Relaxed structures: MgSe0.8125Te0.1875/MgSe on MgSe0.8125Te0.1875(001)

Each layer is strained to the substrate's lattice, and an alloy is one quasirandom cell.

Bulk MgSe0.8125Te0.1875, strained in its (001) plane (16 Mg, 13 Se and 3 Te atoms), relaxed in r2SCAN+rVV10:
32
Lattice="8.5291 0 0 0 8.5291 0 0 0 12.0335" pbc="T T T"
Mg 0 0.004 0.72
Mg -0.001 4.262 0.718
Mg 4.266 0 0.968
Mg 4.267 4.264 0.963
Se 2.062 0.026 2.292
Se 6.468 0.025 2.295
Se 2.063 4.241 2.289
Se 6.469 4.241 2.292
Mg 2.016 6.398 3.692
Mg 6.513 6.397 3.697
Mg 2.115 2.136 3.792
Mg 6.417 2.135 3.793
Se 0.002 2.132 5.263
Se 4.266 2.136 5.257
Se 0.002 6.396 5.268
Te 4.263 6.391 5.271
Mg 0.001 0.003 6.704
Mg 0.002 4.261 6.705
Mg 4.264 0.112 6.852
Mg 4.264 4.151 6.872
Se 2.076 0.014 8.234
Se 6.453 0.014 8.23
Se 2.073 4.244 8.242
Se 6.457 4.252 8.235
Mg 1.998 2.126 9.711
Mg 6.52 2.132 9.694
Mg 2.022 6.398 9.682
Mg 6.51 6.4 9.681
Te 4.264 2.13 11.274
Se 8.52 2.131 11.293
Se 0.001 6.398 11.28
Te 4.267 6.398 11.278

Bulk MgSe, strained in its (001) plane (MgSe), relaxed in r2SCAN+rVV10:
{"group": "C2", "cell": {"a": 5.779, "b": 6.031, "c": 4.177, "beta": 133.78}, "sites": [["Mg", "2a", 0, 0.125, 0], ["Se", "2b", 0, 0.875, 0.5]]}

A superlattice of the two layers (48 Mg, 44 Se and 4 Te atoms), relaxed in r2SCAN:
96
Lattice="8.5291 0 0 0 8.5291 0 0 0 35.3884" pbc="T T T"
Mg 0 0.026 0.769
Mg 4.265 0.004 0.815
Mg 0 4.239 0.769
Mg 4.265 4.26 0.814
Se 2.117 0.031 2.245
Se 6.412 0.031 2.245
Se 2.117 4.234 2.244
Se 6.412 4.234 2.244
Mg 2.034 6.397 3.642
Mg 6.494 6.397 3.643
Mg 2.139 2.133 3.756
Mg 6.39 2.133 3.756
Se 0 2.133 5.198
Se 4.265 2.133 5.246
Se 0 6.397 5.201
Te 4.264 6.396 5.244
Mg 0 0.005 6.653
Mg 0.001 4.261 6.653
Mg 4.264 0.108 6.834
Mg 4.264 4.157 6.837
Se 2.068 0.016 8.197
Se 6.462 0.016 8.196
Se 2.068 4.249 8.198
Se 6.462 4.25 8.197
Mg 2.018 6.397 9.644
Mg 6.512 6.398 9.645
Mg 2.003 2.132 9.667
Mg 6.526 2.133 9.665
Te 4.265 2.132 11.241
Se 0.001 6.397 11.247
Te 4.265 6.397 11.242
Se 0 2.132 11.25
Mg 0 0.012 12.714
Mg 0 4.253 12.714
Mg 4.265 -0.001 12.967
Mg 4.265 4.266 12.967
Se 2.055 0.026 14.291
Se 6.475 0.026 14.292
Se 2.055 4.239 14.291
Se 6.475 4.239 14.291
Mg 1.986 6.397 15.694
Mg 6.544 6.397 15.694
Mg 2.096 2.133 15.797
Mg 6.434 2.133 15.797
Se 4.265 2.132 17.223
Te 4.265 6.397 17.227
Se 0.001 2.132 17.295
Se 0.001 6.397 17.308
Mg 0 0.009 18.755
Mg 4.265 0.112 18.816
Mg 4.265 4.151 18.816
Mg 0 4.256 18.755
Se 2.116 0.022 20.237
Se 6.413 0.022 20.237
Se 2.116 4.242 20.237
Se 6.413 4.242 20.237
Mg 2.114 2.132 21.71
Mg 6.416 2.132 21.71
Mg 2.134 6.397 21.665
Mg 6.395 6.397 21.664
Se 4.265 2.132 23.133
Se 0 6.397 23.118
Se 4.265 6.397 23.118
Se 0 2.132 23.169
Mg 0 4.277 24.589
Mg 4.265 4.269 24.578
Mg 0 8.516 24.59
Mg 4.265 8.525 24.578
Se 2.135 4.268 26.032
Se 6.394 4.268 26.032
Se 2.135 8.526 26.032
Se 6.394 8.526 26.032
Mg 2.132 2.132 27.479
Mg 6.397 2.132 27.479
Mg 2.133 6.397 27.484
Mg 6.396 6.397 27.484
Se 0 2.132 28.932
Se 4.264 2.132 28.929
Se 0 6.397 28.932
Se 4.264 6.397 28.929
Mg 0 -0.001 30.384
Mg 0 4.265 30.385
Mg 4.264 4.267 30.378
Mg 4.264 8.527 30.378
Se 2.136 4.27 31.831
Se 6.393 4.27 31.831
Se 2.136 8.524 31.831
Se 6.393 8.524 31.831
Mg 2.15 2.132 33.273
Mg 6.378 2.132 33.272
Mg 2.141 6.397 33.293
Mg 6.388 6.397 33.293
Se 0 2.132 34.691
Se 4.264 2.132 34.742
Se 0 6.397 34.742
Se 4.265 6.397 34.756
